Relaxed surfaces of P2VO6 (C2/c)

Miller indices refer to the conventional cell with roughly a = 9.8 Å, b = 9.0 Å, c = 5.0 Å, beta = 108.5°. A slab's termination, or an adsorbate's site, needn't be the most stable one. Unless it was free, the lattice is the bulk crystal's, which may come from another functional.

A (221) slab (120 O, 40 P and 20 V atoms), relaxed in r2SCAN with the first 112 atoms held:
180
Lattice="13.2835 0 0 3.7082 12.8039 0 0 0 31.7293" pbc="T T F"
O 5.031 1.845 11.965
O 11.673 1.845 11.965
O 3.433 7.192 12.184
O 10.075 7.192 12.184
O 3.852 10.055 12.408
O 10.494 10.055 12.408
O 2.243 5.086 12.8
O 8.885 5.086 12.8
O 6.06 8.888 12.824
O 12.702 8.888 12.824
O 0.505 0.029 12.878
O 7.147 0.029 12.878
P 2.416 3.506 13.009
P 9.058 3.506 13.009
V 5.05 0.16 13.284
V 11.692 0.16 13.284
P 2.947 6.411 13.338
P 9.589 6.411 13.338
O 1.098 2.938 13.353
O 7.74 2.938 13.353
O 2.977 0.351 13.472
O 9.618 0.351 13.472
V 5.667 3.129 13.541
V 12.308 3.129 13.541
P 4.836 9.683 13.487
P 11.478 9.683 13.487
P 5.367 12.587 13.817
P 12.009 12.587 13.817
O 3.57 3.26 13.947
O 10.212 3.26 13.947
O 8.365 7.205 14.001
O 15.006 7.205 14.001
O 5.54 11.007 14.025
O 12.182 11.007 14.025
O 3.931 6.038 14.417
O 10.573 6.038 14.417
O 4.35 8.901 14.641
O 10.991 8.901 14.641
O 8.975 11.385 14.636
O 15.617 11.385 14.636
O 5.686 1.444 14.86
O 12.328 1.444 14.86
O 1.252 0.277 15.276
O 7.894 0.277 15.276
O 6.047 4.222 15.33
O 12.689 4.222 15.33
O 7.784 9.279 15.252
O 14.426 9.279 15.252
P 7.958 7.699 15.461
P 14.6 7.699 15.461
V 3.95 4.353 15.736
V 10.592 4.353 15.736
O 6.64 7.131 15.805
O 13.282 7.131 15.805
P 8.488 10.603 15.79
P 15.13 10.603 15.79
P 6.67 1.071 15.939
P 13.312 1.071 15.939
O 1.877 4.544 15.924
O 8.518 4.544 15.924
V 4.566 7.322 15.994
V 11.208 7.322 15.994
P 7.2 3.976 16.269
P 13.842 3.976 16.269
O 2.47 7.453 16.399
O 9.112 7.453 16.399
O 0.732 2.396 16.477
O 7.374 2.396 16.477
O 7.265 11.397 16.453
O 13.906 11.397 16.453
O 9.473 10.231 16.869
O 16.114 10.231 16.869
O 6.183 0.29 17.093
O 12.825 0.29 17.093
O 4.167 2.774 17.089
O 10.809 2.774 17.089
O 4.586 5.637 17.312
O 11.227 5.637 17.312
O 2.976 0.667 17.705
O 9.618 0.667 17.705
O 6.794 4.47 17.728
O 13.435 4.47 17.728
O 4.947 8.414 17.782
O 11.588 8.414 17.782
P 6.858 11.892 17.913
P 13.5 11.892 17.913
P 3.68 1.992 18.242
P 10.322 1.992 18.242
V 2.85 8.546 18.188
V 9.492 8.546 18.188
O 5.54 11.324 18.257
O 12.182 11.324 18.257
P 5.57 5.264 18.392
P 12.212 5.264 18.392
O 7.418 8.736 18.376
O 14.06 8.736 18.376
V 3.466 11.514 18.446
V 10.108 11.514 18.446
P 6.1 8.168 18.721
P 12.742 8.168 18.721
O 2.456 2.786 18.906
O 9.098 2.786 18.906
O 6.274 6.589 18.929
O 12.916 6.589 18.929
O 8.011 11.646 18.851
O 14.653 11.646 18.851
O 4.664 1.619 19.321
O 11.306 1.619 19.321
O 5.083 4.482 19.545
O 11.725 4.482 19.545
O 3.486 9.829 19.764
O 10.127 9.829 19.764
O 9.465 11.345 7.336
O 16.112 11.354 7.338
P 9.336 11.494 8.764
P 15.979 11.496 8.766
O 7.729 11.603 9.189
O 14.374 11.606 9.189
O 9.972 12.684 9.567
O 16.616 12.685 9.574
O 3.223 10.341 9.72
O 9.863 10.339 9.72
O 4.554 3.085 9.755
O 11.195 3.082 9.753
O 3.351 0.899 10.393
O 9.991 0.898 10.397
O 5.153 8.509 10.513
O 11.795 8.51 10.513
P 7.238 12.135 10.568
P 13.88 12.134 10.57
P 4.075 2.258 10.838
P 10.716 2.257 10.838
V 3.245 8.717 10.87
O 7.805 8.656 10.939
V 9.887 8.717 10.87
O 14.447 8.658 10.938
O 5.873 11.601 10.891
O 12.516 11.598 10.892
V 3.884 11.687 11.092
V 10.524 11.688 11.092
P 6.419 8.012 11.349
P 13.061 8.014 11.349
O 2.818 3.004 11.583
O 9.46 3.006 11.582
O 8.355 11.848 11.586
O 14.999 11.846 11.587
O 5.698 8.669 20.147
O 12.341 8.671 20.147
O 3.867 12.633 20.143
O 10.511 12.631 20.143
P 2.097 3.661 20.381
P 8.739 3.662 20.38
V 8.343 12.791 20.637
V 14.982 12.791 20.637
O 2.642 0.077 20.837
O 9.285 0.073 20.838
O 7.353 3.019 20.79
O 13.995 3.017 20.791
V 5.271 2.957 20.86
V 11.913 2.958 20.86
P 4.442 9.418 20.892
P 11.083 9.417 20.892
O 3.363 3.164 21.216
O 10.005 3.165 21.216
P 4.986 12.345 21.159
P 11.628 12.344 21.161
O 5.167 10.777 21.332
O 11.808 10.776 21.336
O 5.295 1.336 22.009
O 11.935 1.334 22.01
O 3.964 8.593 21.976
O 10.605 8.589 21.974
O 8.894 11.795 22.162
O 15.534 11.794 22.155
O 0.785 0.068 22.54
O 7.429 0.072 22.541
P 5.823 0.181 22.966
P 12.463 0.178 22.964
O 5.693 0.329 24.393
O 12.33 0.321 24.391

A (021) slab (96 O, 32 P and 16 V atoms), relaxed in r2SCAN:
144
Lattice="9.8979 0 0 -2.9527 12.9989 0 0 0 29.4363" pbc="T T F"
O 0.189 3.134 7.66
O 3.661 9.634 7.66
P 4.541 5.486 7.793
P -1.884 11.986 7.793
O 0.286 0.542 7.853
O 3.758 7.041 7.853
P 0.503 1.952 8.443
P 3.976 8.452 8.443
O 5.926 5.897 8.497
O -0.499 12.396 8.497
O 3.694 4.709 8.885
O 7.166 11.209 8.885
O 1.965 1.994 9.042
O 5.438 8.493 9.041
V 3.083 0.484 9.827
O 9.435 1.884 9.777
V 6.556 6.984 9.827
O 3.009 8.383 9.777
O 6.346 2.374 10.027
V 2.64 3.635 10.005
O -0.08 8.874 10.027
V 6.113 10.134 10.005
O 8.095 6.007 10.542
O 1.67 12.506 10.542
O 3.896 2.236 10.746
O 7.369 8.735 10.746
O 5.111 6.469 11.069
O -1.315 12.968 11.069
P -0.353 2.426 11.223
P 5.418 2.464 11.15
P 3.12 8.925 11.223
P -1.007 8.964 11.15
O 8.59 3.721 11.326
O 2.165 10.221 11.326
O 1.075 2.946 11.424
O 4.547 9.446 11.424
O 3.08 4.954 11.561
O 6.553 11.453 11.561
O 5.42 4.056 11.706
P -1.183 5.249 11.66
O -1.005 10.556 11.707
P 2.29 11.748 11.66
P 4.54 5.319 11.832
P -1.886 11.819 11.832
O 0.255 5.557 12.017
O 3.728 12.056 12.017
O 9.002 1.43 12.182
O 2.577 7.93 12.182
O 5.71 1.691 12.425
O -0.715 8.191 12.425
O 7.788 5.462 12.941
O 1.363 11.961 12.941
V 1.649 4.219 12.966
V 5.122 10.718 12.966
V 7.315 0.699 13.217
V 0.889 7.199 13.217
O 4.66 5.774 13.359
O -1.766 12.274 13.359
O 3.211 3.076 13.701
O 6.684 9.575 13.7
O 0.092 3.449 14.121
O 3.565 9.949 14.121
O 2.277 5.832 14.171
O 5.749 12.331 14.171
P 7.956 5.945 14.45
P 1.531 12.445 14.45
O 3.549 0.743 14.528
O 7.021 7.243 14.528
P 3.709 6.05 14.605
P -2.716 12.55 14.605
O -0.503 6.361 14.657
O 2.97 12.861 14.657
O 7.968 1.985 14.779
P 3.756 2.296 14.831
O 1.543 8.485 14.779
P 7.228 8.795 14.831
O 0.444 1.104 14.908
O 3.916 7.603 14.908
P -0.491 2.401 14.987
P 2.982 8.9 14.987
O 5.188 2.515 15.265
O 7.373 4.897 15.315
O -1.237 9.014 15.265
O 0.948 11.397 15.315
O 4.254 5.27 15.736
O -2.171 11.77 15.736
O 2.805 2.572 16.077
O 6.278 9.072 16.077
V 6.576 1.148 16.219
V 0.15 7.647 16.219
O -0.323 2.884 16.495
V 5.816 4.128 16.471
O 3.149 9.384 16.495
V -0.609 10.627 16.471
O 8.18 0.156 17.012
O 1.755 6.655 17.012
O 4.888 0.417 17.254
O -1.537 6.916 17.254
O 7.21 2.79 17.419
O 0.784 9.289 17.419
P 2.925 3.027 17.604
P 6.398 9.527 17.604
O 2.045 4.29 17.73
O 5.518 10.79 17.73
P 8.648 3.098 17.777
P 2.222 9.597 17.777
O 4.385 3.392 17.876
O -2.041 9.892 17.876
O 6.39 5.4 18.013
O -0.035 11.9 18.013
O 8.773 4.625 18.111
O 2.348 11.125 18.111
P 7.818 5.921 18.213
P 1.392 12.42 18.213
P 2.047 5.882 18.286
P 5.519 12.382 18.286
O 2.354 1.878 18.367
O 5.827 8.377 18.367
O 3.569 6.11 18.69
O -2.857 12.61 18.69
O 9.267 2.34 18.894
O 2.842 8.839 18.894
V 4.825 4.712 19.432
O 1.119 5.972 19.409
V -1.601 11.211 19.432
O 4.592 12.471 19.409
V 0.909 1.363 19.61
V 4.382 7.862 19.609
O 7.928 6.463 19.659
O 1.503 12.962 19.66
O 5.5 6.353 20.395
O -0.926 12.852 20.395
O 3.771 3.637 20.551
O 7.244 10.137 20.551
O 1.539 2.45 20.94
O 5.012 8.949 20.939
P 6.962 6.394 20.993
P 0.537 12.893 20.993
O 3.707 1.305 21.583
P 2.924 2.86 21.643
O 7.179 7.805 21.584
P 6.396 9.36 21.643
O 7.276 5.212 21.776
O 0.851 11.712 21.776

A (100) slab (48 O, 16 P and 8 V atoms), relaxed in r2SCAN:
72
Lattice="4.9801 0 0 0 8.8591 0 0 0 33.4659" pbc="T T F"
V 4.746 5.341 7.702
O 4.008 6.989 8.396
O 4.037 3.741 8.508
O 1.532 5.282 8.546
O 0.384 0.162 8.637
O 2.856 0.265 8.647
O 1.542 2.395 8.86
P 4.073 8.273 9.169
P 1.579 1.014 9.319
P 4.033 3.601 10.007
P 1.548 5.258 10.061
O 4.025 2.261 10.621
O 0.287 4.435 10.609
O 2.8 4.444 10.59
O 1.554 6.577 10.724
O 4.082 8.202 10.671
O 1.591 0.677 10.793
V 3.306 0.869 12.009
V 0.787 7.995 12.008
O 0.03 0.69 13.26
O 2.511 8.179 13.251
O 2.583 2.262 13.394
O 3.871 4.397 13.393
O 1.38 4.454 13.393
O 0.083 6.591 13.394
P 2.602 3.616 13.983
P 0.11 5.237 13.981
P 0.027 0.808 14.763
P 2.516 8.046 14.753
O 3.74 0.017 15.344
O 2.535 6.69 15.337
O 1.251 8.83 15.347
O 0.046 2.157 15.359
O 2.6 3.744 15.485
O 0.11 5.108 15.484
V 4.314 3.557 16.736
V 1.825 5.302 16.73
O 1.048 3.751 17.983
O 3.538 5.115 17.982
O 4.887 0.028 18.12
O 3.604 2.169 18.13
O 1.113 6.702 18.108
O 2.397 8.843 18.123
P 3.622 0.813 18.714
P 1.131 8.051 18.704
P 1.048 3.622 19.485
P 3.537 5.243 19.484
O 1.075 2.268 20.072
O 4.759 4.406 20.073
O 2.268 4.461 20.073
O 3.555 6.597 20.072
O 3.627 0.68 20.216
O 1.129 8.169 20.206
V 0.371 0.864 21.459
V 2.833 7.99 21.457
O 4.585 2.282 22.743
O 4.547 8.182 22.674
O 2.056 0.656 22.796
O 2.114 6.598 22.846
O 0.872 4.424 22.858
O 3.339 4.415 22.877
P 4.591 3.601 23.406
P 2.106 5.258 23.46
P 4.559 7.845 24.148
P 2.065 0.586 24.298
O 4.596 6.464 24.607
O 3.283 8.593 24.82
O 0.774 8.698 24.83
O 4.607 3.578 24.921
O 2.102 5.118 24.959
O 2.131 1.87 25.071
V 1.393 3.518 25.765

A (101) slab (72 O, 24 P and 12 V atoms), relaxed in r2SCAN:
108
Lattice="8.8591 0 0 0 12.3287 0 0 0 25.5813" pbc="T T F"
O 4.356 5.721 7.446
O 0.073 11.885 7.446
P 5.729 1.289 7.498
P 7.56 7.454 7.498
O 6.618 2.47 7.722
O 6.671 8.635 7.722
O 0.508 2.568 8.116
O 3.922 8.733 8.116
V 8.078 3.777 8.153
O 0.547 5.265 8.211
V 5.211 9.942 8.153
O 3.882 11.429 8.211
O 6.689 5.437 8.474
O 6.6 11.601 8.474
P 5.149 5.629 8.665
P 8.14 11.793 8.665
O 4.698 1.38 8.784
O 8.59 7.544 8.784
P 3.737 0.187 9.224
P 0.693 6.352 9.224
O 2.379 0.71 9.517
O 4.739 4.25 9.511
O 2.051 6.874 9.517
O 8.55 10.414 9.511
O 8.331 0.588 9.728
O 4.957 6.752 9.728
V 0.982 2.048 9.785
V 3.448 8.212 9.785
O 2.389 3.518 10.183
O 8.231 3.534 10.162
O 2.04 9.683 10.183
O 5.058 9.698 10.162
O 0.073 5.913 10.628
O 4.357 12.078 10.628
P 3.732 3.945 10.663
P 0.698 10.11 10.663
P 8.113 4.663 11.173
P 5.176 10.828 11.173
O 4.398 2.663 11.372
O 0.032 8.828 11.372
O 6.77 5.082 11.606
O 6.518 11.246 11.606
O 3.751 5.078 11.67
O 0.678 11.242 11.67
V 8.002 0.386 11.797
V 5.287 6.55 11.797
O 0.709 1.859 11.891
O 3.72 8.023 11.891
O 6.651 1.949 12.194
O 6.638 8.113 12.194
O 0.128 4.254 12.427
O 4.301 10.418 12.427
P 5.287 2.311 12.626
P 8.001 8.475 12.626
P 0.857 2.933 12.955
P 3.572 9.098 12.955
O 4.558 0.99 13.154
O 8.73 7.154 13.154
O 2.22 3.296 13.387
O 2.209 9.46 13.387
O 5.138 3.385 13.69
O 8.15 9.549 13.69
V 3.572 4.858 13.784
V 0.858 11.023 13.784
O 8.18 0.166 13.911
O 5.108 6.331 13.911
O 2.341 0.162 13.974
O 2.089 6.326 13.974
O 8.826 2.58 14.208
O 4.462 8.745 14.208
P 3.683 0.58 14.407
P 0.746 6.745 14.407
P 8.16 1.299 14.918
P 5.129 7.463 14.918
O 8.787 5.494 14.953
O 4.502 11.659 14.953
O 3.801 1.71 15.418
O 6.817 1.726 15.397
O 0.629 7.875 15.418
O 6.471 7.89 15.397
V 5.409 3.197 15.797
V 7.88 9.361 15.797
O 3.9 4.657 15.853
O 0.529 10.821 15.853
O 0.308 0.995 16.07
O 6.807 4.535 16.063
O 4.122 7.159 16.07
O 6.482 10.699 16.063
P 8.165 5.056 16.356
P 5.124 11.221 16.356
O 0.267 3.862 16.796
O 4.163 10.027 16.796
P 3.71 5.781 16.916
P 0.719 11.946 16.916
O 2.171 5.976 17.107
O 2.258 12.14 17.107
V 3.647 1.464 17.427
O 8.311 6.143 17.37
V 0.783 7.628 17.427
O 4.978 12.307 17.37
O 4.935 2.675 17.465
O 8.353 8.84 17.465
O 2.185 2.77 17.86
O 2.244 8.934 17.86
P 1.294 3.948 18.085
O 4.503 5.688 18.135
P 3.136 10.113 18.085
O 8.785 11.852 18.135

A (011) slab (72 O, 24 P and 12 V atoms, net moment 0.6 μB), relaxed in r2SCAN:
108
Lattice="9.8979 0 0 -1.4764 10.0552 0 0 0 27.1274" pbc="T T F"
P 4.638 2.847 7.413
O 0.993 9.346 7.475
P 0.083 2.724 7.953
O 6.014 3.183 8.126
O 3.624 4.224 8.123
O 3.257 6.724 8.132
O 7.841 9.655 8.185
O 4.014 1.691 8.252
O 1.265 1.902 8.3
V 1.656 7.925 8.268
O 0.219 6.605 8.395
O 4.786 9.762 8.635
O 0.434 4.155 8.703
O 8.01 5.17 8.725
V 2.631 0.539 8.829
P 3.821 5.539 8.861
P -0.453 5.433 9.029
O 5.27 5.681 9.356
V 6.584 4.044 9.646
O 2.475 9.139 9.574
P 8.025 9.317 9.589
P 4.027 9.384 9.815
O -0.383 9.657 10.076
O 8.17 2.766 10.157
O 2.883 5.432 10.195
O 7.578 7.976 10.159
O 8.567 0.289 10.557
O -0.232 5.59 10.613
O 5.13 3.099 10.688
O 4.499 8.232 10.687
O 3.082 1.503 10.813
O 5.443 0.593 10.901
V 5.968 6.957 10.908
P 8.701 1.723 11.092
P 4.528 1.818 11.179
O 7.264 5.309 11.343
O 0.251 1.927 11.544
P 3.063 5.421 11.754
V 1.651 0.336 11.884
P 8.69 5.433 11.857
O 4.509 5.75 12.087
O 2.153 6.665 12.211
O 2.456 4.189 12.313
O 7.752 1.782 12.379
O 1.694 9.102 12.368
O 8.889 6.819 12.608
O 9.203 4.359 12.736
O 4.616 1.968 12.775
O 6.536 7.688 12.819
O -1.317 9.291 12.805
P 2.288 7.967 13.105
V 0.884 3.085 13.173
P 7.976 7.998 13.182
O 2.266 1.504 13.541
O 3.723 8.092 13.586
P 7.911 1.598 13.946
P 3.701 1.63 14.022
V 5.105 6.511 13.954
O 7.306 0.305 14.323
O 9.35 1.908 14.308
O 6.684 5.237 14.391
O 1.372 7.628 14.352
O 6.998 2.778 14.519
O 8.135 7.815 14.749
O 4.294 0.494 14.759
O 3.532 5.407 14.814
O 3.836 2.931 14.917
O 1.479 3.846 15.04
V 4.338 9.26 15.244
P 7.197 4.163 15.27
P 2.925 4.175 15.374
O 5.738 7.669 15.584
O 8.622 4.288 15.785
P 1.46 7.778 15.948
P 7.186 7.873 16.035
V 0.02 2.639 16.219
O 0.546 9.003 16.226
O 2.907 8.093 16.314
O 1.49 1.364 16.44
O 0.859 6.497 16.44
O 6.221 4.006 16.514
O 7.32 9.307 16.57
O 3.106 4.164 16.933
O 8.309 1.621 16.968
O 7.717 6.83 16.97
O 4.895 9.995 17.052
P 1.962 0.213 17.312
P 7.861 0.279 17.538
V -0.596 5.552 17.481
O 3.514 0.457 17.554
O 0.719 3.916 17.771
P 6.442 4.163 18.098
P 2.168 4.057 18.267
V 3.358 9.057 18.299
O 7.876 4.426 18.402
O 5.555 5.441 18.425
O -0.274 9.889 18.493
O 5.769 2.991 18.732
O 4.723 7.694 18.827
V 4.333 1.671 18.86
O 1.975 7.905 18.875
O 6.569 9.996 18.942
O 2.731 2.872 18.995
O 2.364 5.372 19.004
O -0.025 6.413 19.002
P 5.905 6.872 19.174
O 4.996 0.251 19.652
P 1.351 6.749 19.714
